Relaxed structures: In0.25Ga0.75As0.6875Sb0.3125/Al0.5Ga0.5As0.3125Sb0.6875 on InP(001)

Each layer is strained to the substrate's lattice, and an alloy is one quasirandom cell.

A superlattice of the two layers (Al10As27Ga33In5Sb21), relaxed in r2SCAN:
96
Lattice="8.3226 0 0 0 8.3226 0 0 0 36.0003" pbc="T T T"
Ga 4.234 4.059 0.712
Ga 8.242 4.152 0.669
In 8.302 0.001 0.782
Ga 4.17 0.074 0.834
Sb 2.079 4.139 2.192
As 6.233 4.139 2.182
As 2.167 0.024 2.256
As 6.144 0.016 2.307
Ga 6.19 6.225 3.641
Ga 2.106 1.993 3.711
Ga 6.206 2.094 3.668
Ga 2.121 6.332 3.652
As 8.321 2.043 4.99
As 0.016 6.27 4.952
As 4.148 2.064 5.139
As 4.128 6.252 5.107
In 0.126 4.159 6.512
Ga 4.071 4.17 6.482
In 0.018 8.314 6.612
Ga 4.15 8.304 6.571
Sb 6.143 4.229 8.036
As 6.128 8.258 8.032
As 2.205 0.013 8.136
As 2.225 4.138 8.112
Ga 2.153 6.224 9.492
Ga 6.178 6.35 9.537
In 6.105 1.981 9.643
Ga 2.238 2.089 9.592
Sb 8.321 6.206 11.017
Sb 0.098 2.129 11.122
Sb 4.163 6.273 11.187
As 4.076 2.044 11.285
Ga 4.233 4.09 12.671
Ga 8.217 4.191 12.699
Ga 4.115 0.061 12.783
In 0.039 8.299 12.83
As 6.133 0.015 14.232
Sb 2.078 4.178 14.179
As 6.216 4.15 14.184
As 2.187 0.002 14.322
Ga 6.214 2.069 15.625
Ga 6.196 6.259 15.614
Ga 2.098 2.03 15.698
Ga 2.114 6.306 15.716
As 8.309 2.045 17.006
As 8.305 6.281 17.021
As 4.165 2.07 17.084
As 4.17 6.263 17.098
Ga 8.314 4.146 18.328
Ga 4.17 4.165 18.426
Al 0.056 0.02 18.46
Ga 4.11 0.006 18.529
Sb 2.046 4.159 19.936
As 2.051 0.028 19.953
Sb 6.278 4.134 19.971
Sb 6.264 0.024 20.054
Ga 1.994 6.336 21.409
Ga 2.07 2.015 21.483
Ga 6.351 6.207 21.545
Al 6.25 2.11 21.663
As 0.05 2.092 22.979
As 4.11 2.107 22.965
As 0.054 6.236 22.963
Sb 4.13 6.238 22.952
Al 0.022 8.321 24.322
Al 4.146 0.113 24.406
Al 0.112 4.164 24.399
Ga 4.046 4.089 24.481
Sb 6.266 0.017 25.948
Sb 2.06 0.003 25.981
As 2.055 4.149 25.952
Sb 6.249 4.144 25.96
Al 2.065 2.194 27.462
Ga 2.079 6.133 27.456
Al 6.252 2.063 27.592
Al 6.235 6.258 27.559
Sb 0.047 2.078 29.134
Sb 4.11 2.071 29.136
Sb 0.042 6.239 29.124
Sb 4.111 6.248 29.127
Ga 8.319 4.15 30.699
Ga 4.158 4.164 30.696
Al 0.147 0.009 30.763
Ga 4.019 8.317 30.781
Sb 6.251 0.017 32.215
As 2.06 0.015 32.335
Sb 6.236 4.137 32.27
Sb 2.079 4.15 32.274
Ga 2.087 2.023 33.847
Ga 2.005 6.305 33.777
Ga 6.324 6.258 33.782
Al 6.223 2.052 33.893
As 8.309 2.131 35.224
As 8.311 6.186 35.224
As 4.164 2.027 35.297
Sb 4.175 6.268 35.285
